Relaxed surfaces of Th8Si10Zn5Ga3 (P3m1)

Miller indices refer to the conventional cell with roughly a = 4.2 Å, c = 36.1 Å. A slab's termination, or an adsorbate's site, needn't be the most stable one. Unless it was free, the lattice is the bulk crystal's, which may come from another functional.

A (0001) slab (3 Ga, 10 Si, 8 Th and 5 Zn atoms), relaxed in r2SCAN with the first 20 atoms held:
26
Lattice="4.166 0 0 -2.083 3.6078 0 0 0 49.8115" pbc="T T F"
Zn 2.083 1.203 12.294
Si 0 2.405 12.263
Th 0 0 14.375
Si 2.083 1.203 16.5
Zn 0 2.405 16.492
Th 0 0 18.608
Zn 2.083 1.203 20.721
Si 0 2.405 20.714
Th 0 0 22.925
Si 2.083 1.203 24.884
Si 0 2.405 24.905
Th 0 0 26.867
Si 2.083 1.203 29.072
Zn 0 2.405 29.075
Th 0 0 31.229
Ga 2.083 1.203 33.295
Si 0 2.405 33.309
Th 0 0 35.391
Si 2.083 1.203 37.542
Zn 0 2.405 37.498
Ga 0 2.405 7.917
Si 2.083 1.203 8.095
Th 0 0 10.195
Th 0 0 39.591
Si 0 2.405 41.695
Ga 2.083 1.203 41.878
